Relaxed structures: Fm-3m Li2S(110) on R3m BaTiO3(11-20)

1 cell of Li2S(110) on 1 of BaTiO3(11-20), with [1-10] along [1-10-1]; the film is strained by +0.2% and −0.1% in the plane and +0.1% along its normal. The learned potential PET-MAD placed the film on the substrate, for up to three pairs of terminations. DFT then relaxed up to 6 Å on each side of the interface, with the rest of the substrate held and the rest of the film rigid, and the same atoms of each slab alone.

The interface (7 Ba, 18 Li, 21 O, 9 S and 7 Ti atoms), relaxed in r2SCAN+rVV10:
62
Lattice="4.0016 0 0 0.0153 5.6645 0 0 0 50.4" pbc="T T F"
O 1.975 4.232 6.694
Ba 3.998 5.642 7.726
O 3.96 2.667 7.87
Ti 2.004 3.031 7.949
O 1.957 1.244 9.21
O 1.97 4.158 9.361
Ti 2.058 0.079 10.668
Ba 4.006 2.823 10.724
O 3.941 5.612 10.672
O 1.961 1.338 12.089
O 1.969 4.17 12.124
O 3.941 2.771 13.52
Ti 2.047 2.886 13.52
Ba 4.014 5.661 13.52
O 1.969 4.17 14.916
O 1.961 1.338 14.951
Ti 2.039 0.054 16.347
Ba 4.007 2.829 16.347
O 3.949 5.604 16.347
O 1.961 1.338 17.743
O 1.969 4.17 17.778
O 3.941 2.771 19.174
Ti 2.047 2.886 19.174
Ba 4.014 5.661 19.174
O 1.962 1.338 20.637
O 1.968 4.155 20.56
Ti 2.06 0.047 22.021
Ba 0.009 2.798 21.97
O 3.936 5.587 21.998
O 1.97 4.154 23.385
O 1.945 1.208 23.495
O 3.931 2.659 24.667
Ti 2.057 2.907 24.705
Ba 4.011 5.534 24.955
O 1.945 3.912 26.18
Li 1.906 2.523 27.702
S 3.908 0.998 27.764
Li 1.938 5.162 27.758
Li 3.915 2.389 29.764
S 1.918 3.813 29.773
Li 3.924 5.237 29.768
S 3.912 0.977 31.779
Li 1.914 2.391 31.777
Li 1.924 5.226 31.779
Li 3.916 2.39 33.785
S 1.919 3.807 33.785
Li 3.924 5.223 33.785
S 3.913 0.974 35.787
Li 1.916 2.39 35.787
Li 1.923 5.223 35.787
Li 3.916 2.39 37.79
S 1.919 3.807 37.79
Li 3.924 5.223 37.79
S 3.914 0.975 39.764
Li 1.916 2.387 39.781
Li 1.925 5.227 39.782
Li 3.919 2.375 41.769
S 1.921 3.807 41.812
Li 3.923 5.239 41.77
S 3.916 0.975 43.74
Li 1.915 2.239 43.672
Li 1.928 5.373 43.675

The strained slab of Fm-3m Li2S(110) alone (18 Li and 9 S atoms), relaxed in r2SCAN+rVV10:
27
Lattice="4.0016 0 0 0.0153 5.6645 0 0 0 30.24" pbc="T T F"
S 3.921 0.954 7.168
Li 1.919 2.22 7.236
Li 1.933 5.353 7.236
Li 3.924 2.355 9.136
S 1.925 3.786 9.096
Li 3.928 5.218 9.137
S 3.918 0.953 11.143
Li 1.918 2.367 11.127
Li 1.93 5.203 11.123
Li 3.921 2.369 13.116
S 1.924 3.785 13.116
Li 3.928 5.201 13.116
S 3.917 0.953 15.119
Li 1.92 2.369 15.119
Li 1.928 5.201 15.119
Li 3.921 2.369 17.122
S 1.924 3.785 17.122
Li 3.928 5.201 17.122
S 3.918 0.953 19.095
Li 1.92 2.366 19.112
Li 1.93 5.205 19.113
Li 3.923 2.353 21.1
S 1.925 3.785 21.143
Li 3.927 5.217 21.101
Li 1.919 2.217 23.003
Li 1.933 5.351 23.007
S 3.921 0.953 23.072
